Relaxed structures from a DFT study of these cases:
- an O vacancy with added N near the interface of amorphous HfO2 on amorphous InGa3Zn2O8
- an O vacancy near the interface of amorphous HfO2 on amorphous InGa3Zn2O8

They can include metastable forms and reference structures, such as a clean host or a free molecule. Learned potentials proposed many of the starting structures, and made any amorphous part.

A periodic cell (Ga30Hf40In10NO159Zn20, charge +4, net moment 1 μB), relaxed in HSE06:
260
Lattice="11 0 0 0 11 0 0 0 25.96" pbc="T T T"
Ga 0.892 4.813 0.235
O 0.662 1.3 0.406
Ga 1.863 9.306 0.583
O 4.57 5.708 0.683
O 0.688 7.913 0.743
O 4.354 10.973 0.66
O 10.292 5.801 0.949
O 3.534 8.443 0.897
Zn 4.795 1.879 1.029
In 9.759 2.425 1.123
O 7.717 9.94 1.315
Zn 7.305 0.836 1.729
O 1.875 5.482 1.7
O 7.247 5.867 1.69
Zn 7.137 7.957 1.81
In 9.792 9.838 1.879
O 1.023 10.309 1.938
Zn 5.783 4.58 2.121
Ga 4.549 9.774 2.112
Ga 1.423 1.28 2.153
O 3.177 2.013 2.197
O 6.249 2.617 2.157
Ga 0.545 6.758 2.279
O 9.128 7.806 2.333
O 0.614 3.021 2.39
In 3.494 6.778 2.449
O 9.342 0.86 2.498
O 8.904 3.701 2.561
Ga 8.939 5.574 2.551
Zn 2.691 3.836 2.722
O 5.259 8.077 2.858
O 5.801 0.055 3.017
O 1.742 7.855 3.146
O 4.283 4.959 3.372
O 3.354 10.17 3.454
O 10.628 5.77 3.551
Zn 4.07 1.004 3.721
Zn 7.576 2.846 3.658
Ga 1.529 9.658 3.732
Ga 0.233 4.064 3.894
O 10.298 9.67 4.04
O 1.186 0.75 4.063
O 8.209 6.076 4.284
In 10.102 0.823 4.525
In 9.064 7.976 4.491
Ga 6.771 10.672 4.511
O 1.965 4.276 4.575
Ga 5.457 7.905 4.713
O 7.113 8.903 4.69
O 3.498 6.946 4.904
O 8.04 1.005 4.968
O 10.298 2.978 5.044
O 6.628 3.597 5.111
Ga 3.508 5.103 5.169
O 3.73 1.934 5.309
Ga 7.232 5.23 5.543
O 1.635 9.356 5.595
O 5.919 6.474 5.725
O 5.924 0.25 6.04
In 1.921 1.259 6.005
Ga 2.784 8.084 6.135
Zn 5.094 2.928 6.174
O 4.593 8.744 6.364
O 9.731 7.941 6.463
O 10.814 0.389 6.583
Zn 10.99 9.397 6.625
Ga 7.482 1.149 6.792
Ga 10.505 3.421 6.803
O 4.119 4.569 6.855
Ga 4.743 10.429 7.143
O 1.118 2.687 7.299
O 10.557 5.167 7.317
O 7.937 5.259 7.287
O 3.035 0.061 7.426
Zn 5.695 7.301 7.405
O 6.357 2.378 7.607
O 9.149 2.369 7.609
Ga 9.157 6.635 7.602
O 2.062 7.512 7.733
O 8.323 10.838 7.861
Zn 0.962 5.96 8.232
Ga 9.953 0.683 8.274
O 7.383 7.715 8.309
In 7.76 3.652 8.642
O 0.367 9.93 8.679
O 5.744 10.472 8.686
Ga 4.277 4.749 8.766
O 4.6 6.697 8.905
Ga 7.445 9.499 8.885
Ga 2.181 10.415 8.92
Zn 1.889 2.692 8.968
Zn 5.482 1.601 9.211
O 3.844 2.985 9.215
O 10.188 6.939 9.205
Ga 2.874 7.481 9.45
O 2.417 5.595 9.601
O 3.437 9.254 9.635
O 6.115 4.678 9.71
Ga 10.706 8.71 9.933
O 1.932 0.853 9.998
O 9.932 1.163 10.141
O 7.222 2.109 10.111
O 8.974 9.367 10.123
In 6.353 6.76 10.197
O 8.915 4.207 10.443
O 1.288 7.943 10.635
O 6.439 8.952 10.557
O 1.289 3.283 10.723
Ga 9.556 5.944 10.691
Ga 4.862 10.015 10.671
O 4.825 0.843 10.854
Ga 8.341 1.131 11.149
Zn 0.513 0.461 11.225
In 3.272 2.112 11.249
Ga 1.939 4.987 11.346
O 8.166 6.929 11.256
Zn 6.965 3.613 11.358
O 0.05 5.434 11.631
In 10.426 3.276 11.739
Ga 7.998 8.864 11.667
O 3.565 4.12 11.82
O 5.105 6.748 11.891
O 0.022 9.682 11.982
O 7.954 10.747 12.262
O 4.503 9.554 12.419
Ga 1 8.116 12.523
Ga 4.785 5.167 12.639
O 10.725 1.467 12.807
O 7.904 2.217 12.762
O 2.026 6.404 12.839
O 2.512 1.01 12.858
O 6.303 4.227 13.071
Zn 5.614 8.183 13.153
O 1.06 3.71 13.384
O 9.427 4.489 13.418
O 7.506 8.46 13.387
Zn 3.251 10.335 13.527
Zn 10.213 10.576 13.466
O 10.514 7.393 13.552
Hf 0.203 5.481 13.85
Hf 7.344 0.576 14.119
O 1.984 8.717 14.066
Hf 1.357 1.934 14.189
Hf 7.887 3.736 14.346
O 4.094 5.265 14.367
Zn 8.906 7.843 14.484
Hf 3.071 7.02 14.653
O 5.641 1.87 14.879
O 4.887 7.867 14.947
O 8.913 10.605 14.894
O 0.469 0.094 15.078
O 6.113 10.383 15.242
O 8.34 2.011 15.291
O 2.976 2.575 15.306
Hf 4.792 3.665 15.344
O 1.576 5.83 15.368
O 3.093 10.665 15.458
O 6.592 4.577 15.798
O 10.323 5.333 15.865
O 0.439 2.453 16.049
N 9.184 4.667 16.028
Hf 9.889 1.051 16.193
O 7.976 7.624 16.183
Hf 1.459 9.606 16.153
Hf 4.728 0.483 16.301
Hf 6.161 8.655 16.376
O 2.599 7.733 16.6
O 10.858 8.112 16.593
Hf 2.163 2.837 17.215
O 4.284 3.666 17.22
Hf 0.846 6.448 17.155
O 8.894 4.496 17.289
O 4.762 9.673 17.491
O 10.11 10.456 17.487
Hf 6.977 5.686 17.59
O 5.475 7.124 17.592
O 6.074 1.131 17.692
O 3.49 1.399 17.833
Hf 9.102 8.527 17.78
O 7.396 9.597 17.919
O 2.054 10.014 17.945
O 9.52 1.904 17.986
O 1.788 4.648 17.965
Hf 3.662 8.047 18.424
O 1.062 1.818 18.65
O 8.271 6.822 18.666
Hf 5.31 2.718 18.828
O 10.785 5.704 18.816
Hf 10.331 3.576 18.932
O 6.301 4.472 18.864
O 1.667 7.459 18.949
Hf 10.214 0.44 19.279
Hf 6.611 0.002 19.38
Hf 2.748 0.355 19.431
O 10.155 8.38 19.498
O 3.778 6.287 19.633
O 7.026 2.01 19.9
O 4.728 0.894 20.018
O 8.873 4.38 19.954
Hf 1.758 5.598 19.97
O 3.493 9.371 20.013
O 8.533 10.733 20.133
O 0.857 10.732 20.248
O 4.343 3.441 20.444
O 0.755 3.892 20.407
Hf 9.449 6.358 20.368
O 9.971 2.065 20.518
Hf 0.862 8.715 20.608
O 6.273 9.752 21
O 2.46 1.615 21.121
O 0.389 6.717 21.241
Hf 7.738 3.248 21.331
Hf 4.628 5.306 21.315
O 8.183 7.609 21.326
Hf 0.646 2.228 21.627
O 6.611 4.893 21.745
O 2.605 5.522 21.793
Hf 4.454 9.033 21.895
Hf 8.216 9.546 21.866
O 5.323 7.159 21.981
O 10.38 9.402 21.961
Hf 4.288 1.996 22.066
O 2.338 8.368 22.06
O 9.059 5.397 22.269
O 6.286 2.177 22.521
O 4.262 10.945 22.524
O 4.252 3.967 22.935
Hf 7.277 6.582 22.884
O 8.741 2.745 23.003
Hf 1.675 6.734 23.146
O 0.525 3.43 23.176
O 0.514 0.884 23.259
O 7.311 8.604 23.488
O 8.781 10.668 23.516
Hf 10.766 10.106 23.82
Hf 9.669 4.361 23.925
O 3.216 1.683 24.034
O 0.376 8.156 23.971
O 4.335 8.897 24.006
Hf 7.144 2.159 24.443
O 5.873 5.925 24.413
O 3.177 6.348 24.386
O 0.358 5.745 24.514
O 8.637 6.377 24.562
Hf 3.968 10.832 24.583
O 6.129 0.245 24.651
Hf 1.315 2.166 24.719
Hf 4.184 4.451 24.863
O 1.957 10.242 24.971
O 8.059 3.875 25.105
Hf 7.559 9.919 25.165
O 5.445 2.956 25.408
Hf 10.238 7.313 25.425
Hf 4.72 7.432 25.36
O 2.369 3.8 25.509
O 9.677 9.352 25.549
O 10.707 3.461 25.552
Zn 7.275 5.483 25.792
O 8.247 1.224 25.896
O 6.403 8.307 25.935

A periodic cell (Ga30Hf40In10NO159Zn20, charge +3), relaxed in HSE06:
260
Lattice="11 0 0 0 11 0 0 0 25.96" pbc="T T T"
Ga 0.895 4.758 0.241
O 0.669 1.26 0.41
Ga 1.86 9.261 0.585
O 4.563 5.657 0.681
O 0.678 7.875 0.733
O 4.344 10.944 0.662
O 3.54 8.4 0.892
Zn 4.786 1.845 1.04
O 10.288 5.754 0.952
In 9.746 2.402 1.129
O 7.702 9.896 1.289
Zn 7.297 0.794 1.706
O 1.872 5.455 1.699
O 7.244 5.838 1.676
Zn 7.135 7.925 1.798
In 9.786 9.812 1.848
O 1.023 10.277 1.935
Ga 1.421 1.262 2.145
Zn 5.763 4.565 2.105
Ga 4.542 9.757 2.111
O 3.175 1.996 2.209
O 6.242 2.609 2.152
Ga 0.538 6.734 2.27
O 9.13 7.785 2.324
O 0.612 3.01 2.381
In 3.487 6.765 2.442
O 9.331 0.831 2.486
Ga 8.931 5.559 2.548
O 8.905 3.683 2.581
Zn 2.698 3.819 2.738
O 5.26 8.069 2.854
O 5.791 0.05 3.003
O 1.733 7.838 3.135
O 4.274 4.967 3.384
O 3.35 10.146 3.463
O 10.617 5.762 3.554
Zn 4.047 0.981 3.744
Zn 7.547 2.84 3.657
Ga 1.51 9.643 3.729
Ga 0.226 4.056 3.879
O 10.285 9.672 4.016
O 1.177 0.75 4.054
O 8.185 6.099 4.261
In 10.091 0.82 4.511
In 9.056 7.989 4.483
Ga 6.766 10.693 4.501
O 1.954 4.28 4.578
Ga 5.439 7.939 4.713
O 7.104 8.927 4.693
O 8.025 1.044 4.937
O 3.48 6.972 4.911
O 10.322 2.98 5.054
O 6.603 3.629 5.104
Ga 3.482 5.134 5.176
O 3.695 1.962 5.304
Ga 7.203 5.269 5.521
O 1.6 9.356 5.588
O 5.896 6.515 5.732
O 5.894 0.308 5.998
In 1.875 1.316 6.005
Ga 2.774 8.116 6.141
Zn 5.053 2.971 6.167
O 4.577 8.791 6.356
O 9.708 7.985 6.458
O 10.803 0.413 6.572
Zn 10.985 9.418 6.669
Ga 7.452 1.218 6.762
Ga 10.482 3.487 6.806
O 4.087 4.611 6.867
Ga 4.723 10.489 7.119
O 1.069 2.714 7.339
O 10.53 5.231 7.333
O 7.909 5.337 7.252
O 3.003 0.096 7.407
Zn 5.677 7.345 7.414
O 6.316 2.429 7.59
O 9.096 2.427 7.552
Ga 9.122 6.706 7.621
O 2.044 7.566 7.739
O 8.302 10.894 7.805
Ga 9.915 0.761 8.234
Zn 0.919 6.04 8.262
O 7.355 7.788 8.324
In 7.71 3.732 8.593
O 5.731 10.554 8.646
O 0.358 9.975 8.701
Ga 4.241 4.811 8.789
O 4.564 6.771 8.922
Ga 7.401 9.593 8.865
Ga 2.17 10.475 8.922
Zn 1.883 2.753 8.993
Zn 5.473 1.652 9.224
O 3.825 3.044 9.239
O 10.163 7.069 9.215
Ga 2.842 7.541 9.461
O 2.385 5.635 9.609
O 6.073 4.772 9.703
O 3.418 9.32 9.659
O 1.925 0.91 10.007
Ga 10.673 8.817 10.009
O 9.928 1.264 10.078
O 7.186 2.207 10.1
O 8.901 9.525 10.122
O 8.894 4.399 10.233
In 6.325 6.842 10.216
O 1.297 7.948 10.63
O 6.365 9.03 10.557
Ga 9.514 6.064 10.688
Ga 4.801 10.076 10.741
O 1.268 3.348 10.756
O 4.793 0.892 10.852
Ga 8.371 1.314 11.149
Zn 0.483 0.465 11.181
In 3.256 2.156 11.291
Zn 7.038 3.787 11.312
O 8.142 7.081 11.273
Ga 1.875 5.074 11.366
In 10.384 3.277 11.638
Ga 7.926 9.029 11.645
O 10.921 5.44 11.691
O 3.48 4.158 11.869
O 10.955 9.654 11.876
O 5.168 6.728 11.969
O 7.778 0.01 12.267
O 8.478 2.799 12.431
Ga 1.011 8.121 12.517
O 4.483 9.635 12.494
O 10.728 1.319 12.746
Ga 4.771 5.137 12.677
O 1.968 6.374 12.842
O 2.509 1.084 12.913
O 6.194 4.015 13.083
Zn 5.572 8.229 13.194
O 7.471 8.675 13.381
O 0.504 3.683 13.499
Zn 10.208 10.471 13.494
O 10.533 7.55 13.559
Zn 3.181 10.378 13.614
O 8.963 5.399 13.687
Hf 0.046 5.603 13.934
O 2.014 8.711 14.027
Hf 7.237 0.383 14.224
Hf 1.195 1.92 14.171
Zn 8.632 7.363 14.182
Hf 7.921 3.874 14.351
O 4.075 5.245 14.391
Hf 3.048 7.008 14.682
O 5.508 1.661 14.888
O 8.877 10.555 14.933
O 0.441 0.089 15.023
O 4.892 7.803 14.969
O 8.291 1.982 15.072
O 2.816 2.675 15.221
Hf 4.737 3.535 15.256
O 1.542 5.801 15.343
O 6.079 10.228 15.334
O 3.01 10.613 15.561
O 6.524 4.455 15.72
O 10.298 5.316 15.977
O 0.358 2.398 16.096
N 9.036 4.711 16.136
O 7.929 7.489 16.122
Hf 9.812 1.045 16.162
Hf 1.302 9.604 16.27
Hf 4.688 0.33 16.382
Hf 6.157 8.492 16.462
O 2.602 7.684 16.63
O 10.905 8.01 16.586
O 4.282 3.515 17.144
Hf 2.162 2.776 17.185
Hf 0.817 6.305 17.154
O 10.302 10.375 17.28
O 8.927 4.151 17.402
Hf 7.319 5.545 17.396
O 5.502 7.018 17.649
O 4.767 9.578 17.609
O 6.077 1.074 17.691
Hf 9.16 8.478 17.65
O 3.438 1.303 17.814
O 7.47 9.553 17.866
O 9.413 1.608 18.028
O 1.873 4.587 17.965
O 1.931 9.973 18.055
Hf 3.692 7.88 18.429
O 1.02 1.784 18.633
O 8.502 6.778 18.603
O 6.432 4.375 18.665
Hf 5.39 2.728 18.768
O 10.8 5.539 18.84
Hf 10.304 3.305 18.911
O 1.653 7.344 18.958
Hf 10.249 0.116 19.251
O 10.268 8.832 19.337
Hf 6.601 10.937 19.365
Hf 2.763 0.303 19.452
O 3.761 6.166 19.659
O 7.01 1.929 19.923
O 4.724 0.798 20.018
O 8.9 4.199 20.02
Hf 1.719 5.465 19.96
O 3.405 9.249 20.034
O 8.482 10.674 20.156
O 4.452 3.393 20.428
O 0.702 3.775 20.43
Hf 9.466 6.128 20.386
O 0.924 10.754 20.406
O 9.999 1.831 20.471
Hf 0.97 8.681 20.53
O 6.252 9.639 20.965
O 2.501 1.634 21.086
O 0.349 6.701 21.175
Hf 4.601 5.242 21.339
O 8.232 7.49 21.27
Hf 7.702 3.144 21.353
Hf 0.634 2.063 21.585
O 6.607 4.828 21.718
O 2.553 5.428 21.799
Hf 8.232 9.439 21.81
Hf 4.454 8.966 21.884
O 10.381 9.316 21.926
Hf 4.298 1.927 22.039
O 5.317 7.087 21.98
O 2.339 8.296 22.094
O 9.055 5.303 22.293
O 4.25 10.882 22.516
O 6.274 2.103 22.555
O 4.236 3.895 22.933
Hf 7.277 6.511 22.86
O 8.725 2.65 23.02
Hf 1.664 6.672 23.134
O 0.475 3.298 23.162
O 0.536 0.78 23.268
O 7.299 8.518 23.443
O 8.766 10.571 23.481
Hf 10.743 10.019 23.769
Hf 9.682 4.257 23.922
O 3.216 1.624 24.03
O 0.362 8.08 23.966
O 4.354 8.842 24.001
O 5.865 5.855 24.401
O 3.171 6.293 24.375
Hf 7.138 2.1 24.461
O 0.352 5.671 24.509
O 8.624 6.333 24.554
Hf 3.962 10.777 24.578
O 6.136 0.18 24.662
Hf 1.311 2.102 24.701
Hf 4.177 4.389 24.855
O 1.982 10.178 24.974
O 8.063 3.817 25.115
Hf 7.554 9.831 25.127
Hf 4.717 7.372 25.343
O 5.437 2.904 25.414
Hf 10.229 7.246 25.415
O 2.364 3.745 25.504
O 9.66 9.287 25.533
O 10.713 3.409 25.565
Zn 7.279 5.437 25.778
O 8.26 1.186 25.902
O 6.412 8.23 25.911

A periodic cell (Ga30Hf40In10NO159Zn20, charge +2, net moment 1 μB), relaxed in HSE06:
260
Lattice="11 0 0 0 11 0 0 0 25.96" pbc="T T T"
O 6.308 8.376 0.004
Ga 0.861 4.831 0.202
O 0.623 1.306 0.38
Ga 1.817 9.319 0.572
O 4.307 10.962 0.648
O 4.521 5.729 0.701
O 0.596 7.97 0.784
O 10.273 5.811 0.943
O 3.469 8.444 0.901
Zn 4.761 1.867 1.004
In 9.736 2.41 1.111
O 7.704 9.941 1.33
Zn 7.28 0.83 1.739
O 1.839 5.478 1.678
O 7.193 5.847 1.71
Zn 7.092 7.949 1.798
In 9.773 9.807 1.866
O 1.005 10.327 1.933
Ga 1.392 1.265 2.137
O 6.225 2.589 2.145
Zn 5.742 4.551 2.118
Ga 4.513 9.758 2.093
O 3.144 1.999 2.174
Ga 0.519 6.745 2.273
O 9.062 7.772 2.337
O 0.581 2.998 2.39
In 3.47 6.751 2.445
O 9.329 0.848 2.487
O 8.883 3.701 2.535
Ga 8.905 5.58 2.542
Zn 2.631 3.817 2.693
O 5.229 8.061 2.846
O 5.771 0.031 3.009
O 1.718 7.836 3.143
O 4.239 4.897 3.348
O 3.327 10.153 3.44
O 10.603 5.756 3.544
Zn 7.572 2.837 3.638
Zn 4.037 0.985 3.7
Ga 1.503 9.642 3.725
Ga 0.182 4.039 3.894
O 10.294 9.63 3.999
O 1.173 0.735 4.067
O 8.199 6.034 4.294
In 10.096 0.776 4.521
In 9.052 7.94 4.496
Ga 6.745 10.637 4.5
O 1.917 4.247 4.555
Ga 5.453 7.86 4.693
O 7.101 8.869 4.668
O 3.495 6.888 4.852
O 8.038 0.943 4.962
O 10.235 2.948 5.031
O 6.608 3.559 5.082
Ga 3.479 5.042 5.137
O 3.706 1.915 5.286
Ga 7.229 5.177 5.556
O 1.631 9.312 5.578
O 5.922 6.434 5.707
O 5.911 0.211 6.031
In 1.917 1.226 6.021
Ga 2.771 8.018 6.087
Zn 5.092 2.87 6.159
O 4.577 8.69 6.314
O 9.744 7.879 6.449
O 10.823 0.314 6.564
Zn 0.027 9.304 6.67
Ga 7.512 1.077 6.794
Ga 10.439 3.369 6.801
O 4.11 4.518 6.794
Ga 4.734 10.359 7.122
O 1.057 2.636 7.29
O 10.537 5.115 7.302
O 7.956 5.159 7.277
O 3.039 0.024 7.417
Zn 5.691 7.258 7.386
O 6.365 2.31 7.575
O 9.116 2.281 7.611
Ga 9.152 6.578 7.605
O 2.047 7.412 7.657
O 8.348 10.736 7.842
Zn 0.933 5.894 8.245
O 7.436 7.607 8.24
Ga 9.984 0.583 8.255
O 5.802 10.308 8.616
In 7.727 3.592 8.698
Ga 4.225 4.682 8.706
O 0.386 9.84 8.664
O 4.565 6.654 8.839
Ga 7.512 9.368 8.87
Ga 2.179 10.396 8.929
Zn 1.679 2.687 9.027
Zn 5.564 1.519 9.139
O 3.72 2.918 9.086
O 10.206 6.896 9.215
Ga 2.877 7.405 9.369
O 3.451 9.197 9.524
O 6.013 4.611 9.552
O 2.372 5.498 9.574
O 1.887 0.818 10.016
Ga 10.752 8.724 10.043
O 9.964 0.961 10.094
O 7.229 2.035 10.13
In 6.354 6.617 10.134
O 8.968 9.287 10.189
O 8.868 4.163 10.487
O 1.39 7.848 10.543
O 6.473 8.787 10.476
Ga 4.934 9.893 10.508
O 4.838 0.713 10.664
O 1.027 3.259 10.729
Ga 9.545 5.876 10.653
Ga 8.374 0.908 11.03
In 3.375 2.068 11.028
O 8.135 6.825 11.227
Ga 1.809 4.87 11.348
Zn 0.498 0.474 11.353
Zn 7.268 3.445 11.591
O 3.463 4.044 11.707
O 10.939 5.417 11.744
Ga 7.94 8.739 11.72
O 5.077 6.68 11.787
O 0.15 9.612 11.861
In 10.336 3.173 12.116
O 7.688 10.656 12.212
O 4.606 9.456 12.258
Ga 4.718 5.072 12.443
Ga 1.323 8.127 12.398
O 8.456 2.094 12.531
O 2.938 1.165 12.794
O 2.131 6.373 12.796
O 0.167 1.432 13.002
O 6.161 4.075 12.954
Zn 5.604 8.072 13.086
Zn 3.501 10.411 13.342
O 1.215 3.89 13.362
O 7.528 8.154 13.438
O 10.788 7.612 13.456
Hf 0.223 5.682 13.842
Zn 10.347 9.501 13.76
O 2.358 8.73 13.91
Hf 7.517 0.708 14.042
Hf 1.806 2.153 14.05
O 9.638 4.472 14.014
O 4.276 5.317 14.288
Hf 3.093 6.914 14.632
O 5.933 2.049 14.746
Zn 8.162 6.892 14.728
O 8.96 10.539 14.674
O 4.842 7.914 14.893
Hf 5.603 4.011 15.005
O 3.223 0.126 15.175
O 8.675 1.969 15.291
O 1.598 5.69 15.336
O 0.426 10.192 15.274
O 6.114 10.621 15.261
O 3.318 2.794 15.477
O 7.295 5.052 15.483
O 0.771 1.845 15.785
N 9.965 6.568 15.773
Hf 9.067 3.835 15.851
Hf 10.115 0.587 16.018
Hf 4.749 1.092 16.101
Hf 2.159 9.717 16.087
O 7.581 7.726 16.416
Hf 5.874 8.864 16.358
O 2.426 7.672 16.57
O 10.202 7.535 16.676
O 10.93 4.098 16.843
O 5.488 3.895 17.031
Hf 1.904 2.969 17.131
Hf 0.766 6.159 17.149
O 4.189 9.599 17.194
O 9.7 10.261 17.52
O 5.264 7.135 17.594
O 5.937 1.118 17.714
O 9.684 1.806 17.74
O 8.414 4.282 17.673
Hf 6.758 5.627 17.781
O 1.763 10.456 17.814
O 3.512 1.869 17.866
O 2.123 4.814 18.026
Hf 8.657 8.51 17.985
O 6.921 9.563 18.125
Hf 3.556 7.934 18.446
O 1.07 1.951 18.659
Hf 5.27 2.855 18.847
Hf 10.11 3.594 18.871
O 10.716 5.659 18.888
O 8.052 6.76 18.857
O 1.545 7.465 18.941
Hf 10.129 0.413 19.167
Hf 2.636 0.543 19.334
O 5.99 4.778 19.399
Hf 6.471 0.086 19.456
O 10.031 8.337 19.532
O 3.703 6.361 19.725
O 6.942 2.132 19.83
O 3.428 9.413 19.906
O 4.627 0.953 20.019
Hf 1.702 5.583 20.012
O 8.441 10.741 20.091
O 8.843 4.415 20.195
O 0.766 10.748 20.18
O 9.862 2.018 20.401
O 0.662 3.894 20.396
O 4.163 3.424 20.456
Hf 9.404 6.379 20.46
Hf 0.776 8.729 20.555
O 2.333 1.602 21.137
O 6.198 9.828 21.076
Hf 4.686 5.299 21.228
O 0.354 6.739 21.282
Hf 7.616 3.285 21.359
O 8.104 7.663 21.372
Hf 0.51 2.24 21.56
O 2.599 5.536 21.809
Hf 4.354 9.04 21.839
Hf 8.148 9.596 21.88
O 6.597 4.9 21.968
O 5.286 7.188 21.977
O 2.273 8.404 22.016
O 10.312 9.432 21.958
Hf 4.176 2.007 22.052
O 9.064 5.578 22.414
O 6.203 2.129 22.505
O 4.155 10.944 22.506
O 4.232 3.969 22.925
O 8.685 2.776 22.973
Hf 7.233 6.651 22.958
O 0.427 3.426 23.15
Hf 1.645 6.761 23.114
O 0.449 0.899 23.242
O 7.27 8.665 23.533
O 8.729 10.721 23.522
Hf 10.715 10.125 23.805
Hf 9.631 4.367 23.924
O 3.159 1.69 24.03
O 0.342 8.177 23.971
O 4.269 8.896 23.978
Hf 7.075 2.167 24.429
O 3.113 6.364 24.409
O 0.313 5.763 24.5
O 5.807 5.961 24.455
O 6.068 0.267 24.65
Hf 3.916 10.829 24.556
Hf 1.258 2.177 24.681
O 8.535 6.46 24.685
Hf 4.138 4.479 24.826
O 1.91 10.248 24.959
O 8.009 3.88 25.088
Hf 7.518 9.957 25.183
O 5.399 2.976 25.405
Hf 10.202 7.328 25.415
Hf 4.654 7.456 25.362
O 2.322 3.813 25.469
O 9.633 9.376 25.54
O 10.667 3.476 25.552
Zn 7.209 5.463 25.814
O 8.186 1.229 25.884
